Relaxed point defects in GeSnMg2S11Se4TeNa8In4 (P1)

Each is one defect in a periodic cell, named by the atoms that it adds and removes. Nearby atoms may have rearranged, and its site needn't be the most stable one. Unless it was free, the lattice is the bulk crystal's, which may come from another functional.

One In vacancy (Ge2In7Mg4Na16S22Se8Sn2Te2), relaxed in r2SCAN:
63
Lattice="-6.6468 -7.7214 0.0033 -13.3029 0.0011 0.0065 -11.0739 -15.4201 -13.5246" pbc="T T T"
Mg -14.397 -17.392 -13.509
Ge -17.647 -15.466 -13.479
S -22.263 -15.462 -12.19
S -15.616 -15.443 -12.15
S -15.517 -19.289 -12.116
S -22.193 -19.247 -12.125
Se -25.48 -17.313 -12.009
Se -18.798 -17.303 -11.986
Te -12.182 -13.594 -11.869
Te -18.843 -13.582 -11.812
Na -16.495 -17.442 -10.313
Na -23.256 -17.345 -10.296
Na -22.978 -13.533 -10.269
Na -16.308 -13.405 -10.27
Na -20.148 -19.263 -10.21
Na -20.264 -15.564 -10.083
Na -13.405 -15.538 -9.974
Na -20.025 -11.446 -10.016
S -11.348 -11.486 -8.326
S -14.298 -9.803 -8.254
S -24.249 -15.391 -8.173
S -21.083 -13.388 -8.186
S -7.801 -9.618 -8.195
S -14.498 -13.635 -8.147
S -17.689 -11.593 -8.135
S -12.284 -9.744 -7.619
In -12.243 -13.416 -6.651
In -18.724 -9.586 -6.746
In -15.485 -11.639 -6.608
In -8.805 -11.444 -6.621
In -15.527 -7.561 -6.608
In -18.99 -13.292 -6.54
In -8.638 -7.746 -6.488
S -13.338 -7.563 -5.393
S -16.715 -13.587 -5.318
S -23.293 -13.34 -5.276
S -16.555 -9.606 -5.271
S -9.921 -9.566 -5.35
S -13.439 -11.764 -5.156
S -19.91 -11.395 -5.184
S -6.462 -7.726 -5.232
Na -11.132 -7.768 -3.519
Na -11.078 -11.498 -3.448
Na -14.394 -9.699 -3.376
Na -17.588 -7.692 -3.391
Na -7.87 -9.671 -3.294
Na -7.847 -5.765 -3.273
Na -14.46 -5.73 -3.327
Na -10.925 -3.845 -3.347
Se -12.202 -5.827 -1.53
Se -5.55 -5.833 -1.538
Se -12.193 -1.893 -1.539
Se -5.524 -1.884 -1.51
Se -15.385 -7.729 -1.435
Se -8.796 -7.727 -1.437
S -15.5 -3.869 -1.424
S -8.827 -3.845 -1.414
Mg -16.693 -5.769 -0.036
Mg -10.049 -5.749 -0.036
Sn -13.322 -3.837 -0.041
Sn -6.642 -3.84 -0.024
Mg -9.962 -1.958 -0.002
Ge -13.239 -0.051 -0.016
